Relaxed structures from a DFT study of N on O's site next to a vacancy of O in InGaZnO4 (P2/m); Ga and Zn ordered in rows

They can include metastable forms, forms that only their symmetry keeps from distorting, and reference structures, such as a clean host or a free molecule. Many lattices were held, and may come from another functional. Learned potentials proposed many of the starting structures, and made any amorphous part.

A supercell with the defect (12 Ga, 12 In, 1 N, 46 O and 12 Zn atoms, charge +1), relaxed in HSE06:
83
Lattice="1.6403 4.7527 -8.5799 1.5974 -6.6892 -8.6074 -9.9304 5.6838 -0.0275" pbc="T T T"
O -0.126 -0.071 -17.002
O -5.015 2.818 -16.851
O -1.77 0.886 -15.024
O -6.685 3.662 -14.793
Ga -5.033 2.78 -14.732
Zn -0.136 -0.057 -14.56
O -6.608 5.711 -12.889
O -3.354 -0.055 -12.764
O -4.988 2.799 -12.783
O 1.589 -2.876 -12.617
O -0.03 -0.049 -12.574
O -1.679 2.82 -12.615
In -6.656 3.765 -11.759
In -5.004 0.894 -11.704
In -0.05 -1.951 -11.565
In -1.702 0.911 -11.585
In 1.613 0.937 -11.636
In -3.358 3.763 -11.648
O -5.049 4.707 -10.673
O -6.664 7.558 -10.672
O -0.068 -3.882 -10.616
O -1.739 -1.015 -10.616
O -3.405 1.841 -10.619
O -6.643 1.869 -10.589
O -5.041 -0.983 -10.52
O 1.697 -0.986 -10.493
O -0.025 1.88 -10.5
O -1.724 4.745 -10.538
Ga -6.689 1.844 -8.741
Zn -4.981 4.727 -8.684
Zn -6.648 7.575 -8.677
Zn 1.597 -6.592 -8.627
Zn 0.03 -3.885 -8.616
Ga -5.052 -1.015 -8.574
Zn -1.703 -1.002 -8.632
Zn -3.337 1.883 -8.647
Ga -0.036 1.885 -8.565
Ga -1.693 4.745 -8.576
Ga -3.332 7.58 -8.583
Ga 1.608 -0.998 -8.55
O -3.436 -1.982 -8.408
O 1.578 0.89 -8.358
O -0.082 3.774 -8.385
O 0.013 -1.918 -8.265
O -1.636 0.949 -8.27
O -3.29 3.816 -8.27
O -4.939 6.66 -8.291
O -5.105 0.923 -8.196
O -6.672 3.674 -8.196
N -8.164 0.991 -8.022
O -5.049 -1.074 -6.436
O -0.062 1.851 -6.415
O -8.394 4.7 -6.426
O -1.717 4.728 -6.404
O -1.65 -0.948 -6.32
O -3.225 1.932 -6.313
O -4.879 4.803 -6.302
O -6.568 7.592 -6.299
O -0.13 -3.789 -6.205
Ga -8.532 0.787 -6.172
Ga -0.054 -1.926 -6.086
Zn -4.776 0.792 -6.07
Ga -1.638 0.924 -6.114
Ga -3.293 3.806 -6.085
Zn -6.635 4.033 -6.055
Zn -8.297 6.647 -6.056
Ga -4.946 6.674 -6.105
Zn -3.33 -1.967 -6.015
Zn -0.07 3.753 -6
O -1.682 0.923 -4.171
O -5.005 0.954 -4.152
O -0.033 -1.896 -4.143
O -6.614 3.775 -4.132
O -3.315 3.785 -4.149
O -8.261 6.637 -4.069
In -6.633 1.879 -3.067
In -3.322 1.889 -3.051
In -0.019 1.887 -3.062
In -8.301 4.734 -3.056
In -1.68 -0.965 -3.012
In -4.968 4.739 -3.04
O -0.03 0.006 -2.014
O -4.989 2.829 -1.962

A supercell with the defect (12 Ga, 12 In, 1 N, 46 O and 12 Zn atoms, charge +1), relaxed in PBEsol:
83
Lattice="1.6403 4.7527 -8.5799 1.5974 -6.6892 -8.6074 -9.9304 5.6838 -0.0275" pbc="T T T"
Ga -1.728 0.895 -17.182
O -0.109 -0.06 -16.993
O -5.028 2.818 -16.847
O -1.761 0.892 -15.033
O -6.692 3.665 -14.787
Ga -5.037 2.781 -14.739
Zn -0.135 -0.058 -14.565
O -6.606 5.717 -12.882
O -3.349 -0.054 -12.772
O -4.982 2.8 -12.789
O 1.582 -2.876 -12.635
O -0.032 -0.05 -12.588
O -1.681 2.82 -12.628
In -6.658 3.766 -11.768
In -5.003 0.893 -11.707
In -0.05 -1.95 -11.561
In -1.703 0.911 -11.584
In 1.614 0.936 -11.637
In -3.359 3.763 -11.641
O -5.053 4.704 -10.653
O -6.664 7.561 -10.652
O -0.066 -3.884 -10.604
O -1.74 -1.014 -10.6
O -3.407 1.839 -10.603
O -6.645 1.87 -10.595
O -5.041 -0.983 -10.517
O 1.695 -0.988 -10.488
O -0.025 1.881 -10.495
O -1.723 4.745 -10.531
Ga -6.688 1.845 -8.741
Zn -4.983 4.725 -8.673
Zn -6.647 7.577 -8.666
Zn 1.596 -6.581 -8.628
Zn 0.038 -3.891 -8.613
Ga -5.052 -1.012 -8.568
Zn -1.702 -1.001 -8.625
Zn -3.339 1.882 -8.638
Ga -0.03 1.89 -8.559
Ga -8.32 4.684 -8.57
Ga -1.688 4.75 -8.568
O -3.427 -1.974 -8.399
O -0.065 3.785 -8.374
O -8.342 6.579 -8.376
O 0.005 -1.928 -8.259
O -1.64 0.947 -8.264
O -3.294 3.813 -8.262
O -4.943 6.657 -8.282
O -5.101 0.931 -8.186
O -6.662 3.672 -8.181
N -8.171 0.986 -8.033
O -5.045 -1.07 -6.447
O -0.054 1.856 -6.423
O -8.389 4.702 -6.437
O -1.71 4.734 -6.416
O -1.659 -0.955 -6.334
O -3.237 1.926 -6.325
O -4.889 4.796 -6.314
O -6.578 7.59 -6.311
O -0.133 -3.798 -6.21
Ga -8.52 0.794 -6.172
Ga -0.056 -1.931 -6.097
Zn -4.793 0.799 -6.071
Ga -1.64 0.922 -6.125
Ga -3.296 3.805 -6.095
Zn -6.637 4.015 -6.059
Zn -8.294 6.643 -6.065
Ga -4.948 6.672 -6.116
Zn -3.333 -1.962 -6.02
Zn -0.07 3.756 -6.012
O -0.03 -1.896 -4.15
O -1.681 0.923 -4.18
O -5.007 0.951 -4.159
O -3.312 3.788 -4.156
O -6.615 3.77 -4.142
O -8.26 6.634 -4.086
In -6.633 1.878 -3.059
In -3.321 1.889 -3.055
In -0.018 1.887 -3.067
In -8.299 4.733 -3.056
In -1.679 -0.964 -3.015
In -4.968 4.739 -3.043
O -0.029 0.007 -2.004
O -4.987 2.829 -1.955

A supercell with the defect (12 Ga, 12 In, 1 N, 46 O and 12 Zn atoms, charge +1), relaxed in RPBE:
83
Lattice="1.6403 4.7527 -8.5799 1.5974 -6.6892 -8.6074 -9.9304 5.6838 -0.0275" pbc="T T T"
Ga -1.724 0.898 -17.173
O -0.1 -0.053 -16.986
O -5.034 2.824 -16.854
O -1.767 0.894 -15.029
O -6.685 3.682 -14.763
Ga -5.034 2.784 -14.745
Zn -0.132 -0.055 -14.567
O -6.582 5.742 -12.879
O -3.343 -0.058 -12.778
O -4.97 2.796 -12.797
O 1.573 -2.871 -12.647
O -0.028 -0.052 -12.588
O -1.677 2.822 -12.629
In -6.655 3.77 -11.8
In -5.001 0.891 -11.718
In -1.701 0.912 -11.585
In 1.618 0.937 -11.638
In -3.357 3.765 -11.644
In -0.047 -1.95 -11.546
O -5.059 4.69 -10.65
O -0.062 -3.893 -10.6
O -1.745 -1.013 -10.596
O -3.41 1.837 -10.605
O -6.647 1.874 -10.615
O -6.67 7.567 -10.638
O -5.042 -0.981 -10.519
O 1.711 -0.99 -10.492
O -0.023 1.879 -10.49
O -1.726 4.751 -10.529
Ga -6.686 1.846 -8.765
Zn -4.987 4.716 -8.671
Zn -6.65 7.578 -8.653
Zn 1.593 -6.565 -8.626
Zn 0.048 -3.9 -8.609
Ga -5.056 -1.004 -8.57
Zn -1.704 -1.003 -8.619
Zn -3.345 1.88 -8.641
Ga -0.03 1.889 -8.556
Ga -8.314 4.675 -8.574
Ga -1.687 4.754 -8.567
O -3.433 -1.968 -8.396
O -0.057 3.789 -8.375
O -8.343 6.569 -8.374
O 0.007 -1.932 -8.278
O -1.645 0.949 -8.27
O -3.291 3.812 -8.273
O -4.94 6.651 -8.293
O -5.106 0.941 -8.194
O -6.657 3.66 -8.181
N -8.151 0.997 -8.028
O -5.053 -1.047 -6.44
O -0.056 1.852 -6.417
O -8.378 4.678 -6.429
O -1.713 4.736 -6.419
O -1.659 -0.958 -6.337
O -3.256 1.925 -6.317
O -4.9 4.778 -6.31
O -6.578 7.588 -6.317
O -0.12 -3.797 -6.202
Ga -8.484 0.821 -6.167
Ga -0.056 -1.93 -6.094
Zn -4.869 0.847 -6.08
Ga -1.653 0.923 -6.128
Ga -3.297 3.803 -6.094
Zn -6.635 3.923 -6.066
Zn -8.292 6.625 -6.077
Ga -4.952 6.659 -6.12
Zn -3.343 -1.951 -6.023
Zn -0.067 3.762 -6.027
O -1.685 0.918 -4.185
O -5.022 0.962 -4.16
O -3.304 3.794 -4.154
O -0.032 -1.892 -4.147
O -6.613 3.752 -4.141
O -8.257 6.629 -4.098
In -3.321 1.891 -3.065
In -0.017 1.887 -3.085
In -8.297 4.732 -3.058
In -1.679 -0.962 -3.006
In -6.629 1.879 -3.022
In -4.968 4.738 -3.049
O -0.026 0.014 -2.001
O -4.977 2.834 -1.945

A supercell with the defect (12 Ga, 12 In, 1 N, 46 O and 12 Zn atoms, charge +1), relaxed in r2SCAN:
83
Lattice="1.6403 4.7527 -8.5799 1.5974 -6.6892 -8.6074 -9.9304 5.6838 -0.0275" pbc="T T T"
Ga -1.73 0.896 -17.181
O -0.116 -0.063 -16.995
O -5.024 2.818 -16.848
O -1.766 0.89 -15.029
O -6.689 3.666 -14.788
Ga -5.037 2.781 -14.739
Zn -0.135 -0.057 -14.567
O -6.605 5.717 -12.886
O -3.35 -0.055 -12.773
O -4.982 2.798 -12.791
O 1.584 -2.876 -12.633
O -0.03 -0.049 -12.587
O -1.679 2.821 -12.626
In -6.656 3.765 -11.769
In -5.003 0.893 -11.706
In -0.05 -1.951 -11.563
In -1.702 0.911 -11.587
In 1.614 0.936 -11.633
In -3.357 3.763 -11.642
O -5.051 4.703 -10.658
O -6.664 7.56 -10.654
O -0.066 -3.884 -10.606
O -1.74 -1.014 -10.604
O -3.405 1.839 -10.607
O -6.643 1.871 -10.593
O -5.041 -0.983 -10.513
O 1.698 -0.989 -10.487
O -0.025 1.88 -10.492
O -1.722 4.746 -10.529
Ga -6.685 1.847 -8.741
Zn -4.984 4.725 -8.675
Zn -6.649 7.575 -8.664
Zn 1.594 -6.586 -8.624
Zn 0.031 -3.889 -8.613
Ga -5.054 -1.011 -8.566
Zn -1.704 -1.002 -8.625
Zn -3.339 1.881 -8.64
Ga -0.031 1.887 -8.557
Ga -8.32 4.683 -8.571
Ga -1.689 4.749 -8.569
O -3.432 -1.975 -8.4
O -0.072 3.779 -8.377
O -8.347 6.574 -8.379
O 0.008 -1.924 -8.263
O -1.639 0.947 -8.266
O -3.292 3.814 -8.267
O -4.94 6.658 -8.286
O -5.102 0.928 -8.193
O -6.666 3.674 -8.188
N -8.165 0.991 -8.029
O -5.049 -1.069 -6.441
O -0.057 1.853 -6.419
O -8.392 4.698 -6.43
O -1.714 4.732 -6.414
O -1.656 -0.953 -6.328
O -3.234 1.929 -6.319
O -4.887 4.797 -6.309
O -6.575 7.59 -6.308
O -0.131 -3.794 -6.209
Ga -8.521 0.795 -6.172
Ga -0.057 -1.93 -6.094
Zn -4.793 0.802 -6.072
Ga -1.641 0.922 -6.123
Ga -3.296 3.805 -6.097
Zn -6.636 4.014 -6.06
Zn -8.294 6.642 -6.064
Ga -4.949 6.671 -6.115
Zn -3.333 -1.962 -6.022
Zn -0.07 3.755 -6.012
O -1.681 0.922 -4.18
O -5.006 0.953 -4.158
O -3.312 3.788 -4.158
O -0.031 -1.897 -4.149
O -6.614 3.771 -4.14
O -8.259 6.634 -4.083
In -6.632 1.879 -3.057
In -3.321 1.89 -3.055
In -0.017 1.887 -3.067
In -8.3 4.733 -3.054
In -1.679 -0.964 -3.013
In -4.967 4.739 -3.042
O -0.029 0.008 -2.004
O -4.985 2.831 -1.952
